Relaxed structures: P63mc ZnS(10-10) [4H polytype] on P2/c InTaO4(11-1)

2 cells of ZnS(10-10) on 2 of InTaO4(11-1), with [1-210] along [011]; the film is strained by +4.9% and −4.0% in the plane and −0.4% along its normal. The learned potential PET-MAD placed the film on the substrate, for up to three pairs of terminations. DFT then relaxed up to 6 Å on each side of the interface, with the rest of the substrate held and the rest of the film rigid, and the same atoms of each slab alone.

The interface (24 In, 96 O, 48 S, 24 Ta and 48 Zn atoms), relaxed in r2SCAN+rVV10:
240
Lattice="-3.7282 6.7951 0 -10.2558 -6.7951 0 0 0 50.4" pbc="T T F"
O -11.939 0.808 6.57
O -4.947 0.808 6.57
O -9.258 0.905 6.695
O -2.266 0.905 6.695
O -10.124 -3.869 6.824
O -6.861 2.926 6.824
O -7.205 -3.394 7.395
O -11.926 -1.708 7.403
O -4.934 -1.708 7.403
In -8.846 2.872 7.384
In -1.854 2.872 7.384
O -3.942 3.401 7.395
Ta -10.483 -0.228 7.512
Ta -3.491 -0.228 7.512
Ta -8.722 -4.597 7.721
Ta -5.458 2.198 7.721
In -6.937 -1.279 7.937
In -3.673 5.516 7.937
O -9.053 -1.337 8.265
O -2.061 -1.337 8.265
O -10.03 -6.074 8.601
O -6.766 0.721 8.601
O -10.97 0.87 8.921
O -3.978 0.87 8.921
O -8.637 2.683 9.508
O -1.645 2.683 9.508
O -9.13 -4.004 9.645
O -5.866 2.791 9.645
O -6.773 -1.997 9.96
O -3.509 4.798 9.96
Ta -10.46 -5.414 10.413
In -8.872 -2.059 10.417
Ta -7.197 1.381 10.413
In -5.608 4.736 10.417
O -10.949 -1.556 10.579
O -3.957 -1.556 10.579
O -8.616 0.139 10.713
O -1.624 0.139 10.713
Ta -12.336 -2.802 10.914
Ta -5.344 -2.802 10.914
In -10.696 0.632 10.966
In -3.704 0.632 10.966
O -12.806 0.56 11.41
O -5.814 0.56 11.41
O -6.762 -4.192 11.657
O -3.498 2.603 11.657
O -10.957 -4.087 11.827
O -7.693 2.708 11.827
O -8.626 -2.25 12.556
O -5.362 4.545 12.556
O -5.829 -2.145 12.726
O -2.565 4.65 12.726
O -10.501 -0.09 12.983
O -3.509 -0.09 12.983
Ta -7.227 -3.552 13.478
In -12.588 -0.177 13.492
In -5.596 -0.177 13.492
Ta -3.964 3.243 13.478
O -7.682 0.316 13.642
O -0.69 0.316 13.642
O -8.637 -4.777 13.779
O -5.373 2.018 13.779
In -10.723 -4.284 13.929
Ta -9.092 -0.908 13.943
Ta -2.099 -0.908 13.943
In -7.46 2.512 13.929
O -9.546 2.425 14.438
O -2.554 2.425 14.438
O -10.49 -2.316 14.695
O -3.498 -2.316 14.695
O -7.693 -2.211 14.865
O -4.429 4.584 14.865
O -12.354 -0.374 15.594
O -5.362 -0.374 15.594
O -9.557 -0.269 15.764
O -2.565 -0.269 15.764
O -10.501 -5.009 16.021
O -7.237 1.786 16.021
Ta -10.956 -1.676 16.516
Ta -3.964 -1.676 16.516
In -9.324 1.699 16.529
In -2.332 1.699 16.529
O -7.682 -4.603 16.68
O -4.418 2.192 16.68
O -12.365 -2.901 16.817
O -5.373 -2.901 16.817
Ta -9.092 -5.827 16.981
In -7.46 -2.408 16.967
Ta -5.828 0.968 16.981
In -4.196 4.388 16.967
O -9.546 -2.494 17.476
O -6.282 4.301 17.476
O -7.226 -0.44 17.733
O -3.962 6.355 17.733
O -11.422 -0.335 17.903
O -4.429 -0.335 17.903
O -9.09 1.502 18.632
O -2.098 1.502 18.632
O -9.558 -5.188 18.785
O -6.299 1.595 18.808
O -3.97 3.684 19.037
O -7.242 -3.146 19.063
In -9.343 -3.222 19.497
Ta -0.727 0.213 19.537
In -6.072 3.582 19.517
Ta -7.684 0.188 19.582
O -11.417 -2.721 19.715
O -4.437 -2.729 19.738
O -2.115 -1.014 19.847
O -9.104 -1.038 19.894
In -11.189 -0.571 20.003
Ta -9.56 2.836 20.027
Ta -2.595 2.837 20.017
In -4.208 -0.518 20.062
O -13.276 -0.599 20.491
O -6.312 -0.642 20.569
O -3.958 1.47 20.747
O -10.981 1.388 20.755
O -1.142 1.546 20.93
O -8.179 1.506 20.975
O -9.184 -3.473 21.583
O -5.762 3.445 21.56
O -2.966 3.483 21.831
O -6.335 -3.354 21.853
O -3.917 -1.167 22.129
O -11.052 -1.304 22.227
In -13.171 -1.331 22.496
Ta -7.642 -4.84 22.6
In -6 -1.377 22.718
Ta -4.357 2.037 22.675
O -5.829 0.826 22.927
O -9.135 -5.977 23.027
Ta -9.591 -2.294 22.966
O -8.224 -0.956 22.97
In -0.959 1.389 23.041
Ta -6.267 4.546 23.018
O -4.832 6.02 23.019
In -7.891 1.364 23.106
O -2.929 1.296 23.53
O -10.043 1.109 23.567
O -7.629 3.43 23.593
O -4.785 3.46 23.832
O -8.182 -3.491 23.855
O -10.875 -3.451 24.009
S -5.904 -1.754 25.264
Zn -9.803 0.443 25.504
S -7.806 1.413 25.641
Zn -7.722 -3.018 25.681
Zn -11.268 -3.263 25.972
S -6.136 5.07 26.023
Zn -7.938 3.67 26.096
S -4.306 1.597 26.238
S -9.54 -1.728 26.263
Zn -6.05 0.231 26.474
S -11.445 1.613 26.494
Zn -13.204 0.218 26.797
Zn -4.742 3.613 27.183
S -2.666 4.832 27.183
Zn -2.883 0.185 27.251
S -0.928 1.578 27.267
S -8.707 3.311 28.424
Zn -8.808 -1.4 28.523
S -6.878 -0.165 28.598
Zn -10.583 2.006 28.628
Zn -10.48 -4.85 29.511
S -8.571 -3.512 29.525
Zn -12.348 -1.506 29.477
S -10.445 -0.141 29.542
S -3.369 -0.13 29.524
Zn -7.145 1.982 29.526
S -5.237 3.299 29.494
Zn -5.246 -1.481 29.559
S -12.034 -3.526 30.598
S -13.898 -0.129 30.598
Zn -3.689 1.935 30.6
Zn -5.553 5.333 30.6
Zn -7.885 -3.16 31.713
S -5.975 -1.827 31.714
Zn -9.749 0.238 31.713
S -7.839 1.571 31.714
Zn -11.387 -3.15 32.798
S -9.468 -1.841 32.787
Zn -13.251 0.248 32.798
Zn -6.26 0.248 32.788
S -11.332 1.557 32.787
S -4.34 1.556 32.8
Zn -8.124 3.646 32.788
S -6.204 4.954 32.8
S -11.102 -5.225 33.872
S -12.966 -1.828 33.872
Zn -2.757 0.236 33.874
Zn -4.621 3.634 33.874
Zn -8.817 -1.461 34.987
S -6.907 -0.128 34.989
Zn -10.681 1.936 34.987
S -8.771 3.269 34.989
Zn -10.455 -4.848 36.073
S -8.536 -3.539 36.062
Zn -12.319 -1.451 36.073
Zn -5.328 -1.451 36.062
S -10.4 -0.142 36.062
S -3.408 -0.142 36.075
Zn -7.192 1.947 36.062
S -5.272 3.255 36.075
S -12.034 -3.526 37.147
S -13.898 -0.129 37.147
Zn -3.689 1.935 37.149
Zn -5.553 5.333 37.149
Zn -7.885 -3.16 38.262
S -5.975 -1.827 38.264
Zn -9.749 0.238 38.262
S -7.839 1.571 38.264
S -9.454 -1.831 39.319
Zn -6.243 0.249 39.278
S -11.318 1.567 39.319
Zn -8.107 3.647 39.278
Zn -11.368 -3.155 39.357
Zn -13.232 0.242 39.357
S -4.332 1.577 39.365
S -6.197 4.975 39.365
Zn -2.659 0.309 40.359
Zn -4.523 3.707 40.359
S -11.028 -5.196 40.487
S -12.892 -1.798 40.487
S -6.945 -0.157 41.488
S -8.809 3.24 41.488
Zn -8.998 -1.594 41.607
Zn -10.862 1.803 41.607
Zn -5.156 -1.384 42.052
Zn -7.02 2.013 42.052
S -3.387 -0.114 42.644
S -5.251 3.284 42.644
S -8.399 -3.486 42.719
S -10.264 -0.089 42.719
Zn -10.286 -4.769 42.813
Zn -12.15 -1.371 42.813
Zn -3.325 2.151 43.174
Zn -5.189 5.549 43.174
S -11.903 -3.466 43.852
S -13.767 -0.069 43.852

The strained slab of P63mc ZnS(10-10) [4H polytype] alone (48 S and 48 Zn atoms), relaxed in r2SCAN+rVV10:
96
Lattice="-3.7282 6.7951 0 -10.2558 -6.7951 0 0 0 32" pbc="T T F"
S -5.836 -1.763 6.568
S -7.7 1.634 6.568
Zn -7.499 -2.958 7.265
Zn -9.363 0.439 7.265
Zn -6.081 0.33 7.602
Zn -7.945 3.727 7.603
S -4.198 1.614 7.701
S -6.063 5.011 7.701
S -9.424 -1.821 7.786
S -11.288 1.576 7.786
Zn -11.208 -3.076 8.363
Zn -13.072 0.321 8.363
Zn -2.932 0.107 8.817
Zn -4.796 3.505 8.817
S -0.875 1.547 8.926
S -2.739 4.944 8.926
S -6.829 -0.099 9.941
S -8.694 3.299 9.941
Zn -8.704 -1.393 10.078
Zn -10.568 2.004 10.078
Zn -10.437 -4.86 11.14
S -8.52 -3.527 11.067
Zn -12.301 -1.462 11.14
Zn -5.295 -1.455 11.061
S -10.384 -0.13 11.067
S -3.38 -0.135 11.113
Zn -7.159 1.943 11.061
S -5.244 3.262 11.113
S -12.021 -3.53 12.165
S -13.885 -0.133 12.165
Zn -3.676 1.931 12.167
Zn -5.54 5.329 12.167
Zn -7.872 -3.164 13.28
S -5.962 -1.831 13.281
Zn -9.736 0.233 13.28
S -7.826 1.566 13.281
Zn -11.374 -3.154 14.365
S -9.455 -1.845 14.354
Zn -13.238 0.244 14.365
Zn -6.247 0.244 14.355
S -11.319 1.553 14.354
S -4.327 1.552 14.367
Zn -8.111 3.641 14.355
S -6.191 4.95 14.367
S -11.089 -5.229 15.439
S -12.953 -1.832 15.439
Zn -2.744 0.232 15.441
Zn -4.608 3.63 15.441
Zn -8.804 -1.465 16.554
S -6.894 -0.132 16.556
Zn -10.668 1.932 16.554
S -8.758 3.265 16.556
Zn -10.442 -4.852 17.64
S -8.523 -3.543 17.629
Zn -12.306 -1.455 17.64
Zn -5.315 -1.455 17.629
S -10.387 -0.146 17.629
S -3.395 -0.146 17.642
Zn -7.179 1.943 17.629
S -5.259 3.251 17.642
S -12.021 -3.53 18.714
S -13.885 -0.133 18.714
Zn -3.676 1.931 18.716
Zn -5.54 5.329 18.716
Zn -7.872 -3.164 19.829
S -5.962 -1.831 19.831
Zn -9.736 0.233 19.829
S -7.826 1.566 19.831
Zn -6.23 0.245 20.845
Zn -8.095 3.643 20.845
Zn -11.355 -3.159 20.924
S -9.441 -1.835 20.886
Zn -13.219 0.238 20.924
S -11.305 1.563 20.886
S -4.319 1.573 20.932
S -6.184 4.971 20.932
Zn -2.646 0.305 21.926
Zn -4.51 3.703 21.926
S -11.015 -5.2 22.054
S -12.879 -1.802 22.054
S -6.932 -0.162 23.055
S -8.796 3.236 23.055
Zn -8.985 -1.598 23.174
Zn -10.849 1.799 23.174
Zn -5.143 -1.388 23.619
Zn -7.008 2.009 23.619
S -3.374 -0.118 24.211
S -5.238 3.28 24.211
S -8.386 -3.49 24.287
S -10.251 -0.093 24.287
Zn -10.273 -4.773 24.38
Zn -12.137 -1.375 24.38
Zn -3.312 2.147 24.741
Zn -5.176 5.545 24.741
S -11.89 -3.47 25.419
S -13.754 -0.073 25.419
